Relaxed point defects in MgTi3N4 (Pm-3m)

Each is one defect in a periodic cell, named by the atoms that it adds and removes. Nearby atoms may have rearranged, and its site needn't be the most stable one. Unless it was free, the lattice is the bulk crystal's, which may come from another functional.

One interstitial H atom (HMg8N32Ti24), relaxed in r2SCAN with the lattice free:
65
Lattice="-8.4907 0.0077 0.0114 -0.0114 -0.0114 8.4726 8.4715 8.4715 8.4497" pbc="T T T"
N -6.368 0.007 0.009
N -6.367 2.129 2.131
N -2.128 2.107 2.117
Ti -0.017 2.084 2.111
Ti -4.208 1.946 2.172
Ti -6.391 2.105 4.235
N -4.253 2.098 4.232
Ti -2.119 2.103 4.234
N -0.009 2.107 4.233
Mg -0.028 4.234 4.251
Ti -4.261 2.11 6.339
N -4.259 4.237 6.317
Ti -2.126 4.232 6.33
N -0.013 4.233 6.345
Ti 2.105 4.228 6.328
N 2.107 6.355 6.341
Ti -6.384 0 6.367
N -6.377 2.119 6.364
N -2.134 2.113 6.353
Ti -0.006 2.105 6.356
Mg -0.015 4.23 8.445
Mg -4.214 4.282 8.36
Mg -8.5 -0.004 8.472
Ti -6.374 2.122 8.49
N -4.254 2.126 8.492
Ti -2.14 2.103 8.472
N -0.01 2.109 8.47
N -2.13 4.233 8.464
N 2.121 4.234 8.481
Ti 2.098 6.348 8.46
Ti -2.129 6.367 8.461
N -0.019 6.355 8.459
N 4.228 6.358 8.452
H -4.807 3.689 9.964
Ti -2.075 4.228 10.576
N -0.037 4.23 10.586
N -4.238 4.258 10.597
Ti 1.929 4.269 10.633
N -2.153 6.343 10.575
N 2.09 6.349 10.578
Ti -0.037 6.38 10.581
Ti 4.223 6.413 10.565
N -0.024 8.472 10.577
Ti 2.068 8.459 10.572
N 4.225 8.451 10.575
Ti 6.375 8.451 10.569
Mg -4.279 4.217 12.69
N -2.15 4.22 12.688
N 2.082 4.224 12.693
N -0.031 6.35 12.7
N 4.215 6.338 12.677
Ti -2.146 6.35 12.694
Ti 2.086 6.358 12.696
Mg 4.217 8.449 12.712
Mg -0.028 8.468 12.707
N 2.091 8.468 12.694
N 6.344 8.457 12.688
N -2.151 6.345 14.812
Ti -0.027 6.35 14.813
Ti 4.215 6.351 14.791
N -0.028 8.468 14.815
N 4.216 8.464 14.806
Ti 6.345 8.462 14.801
Mg 4.213 8.462 16.906
N 6.339 8.458 16.92
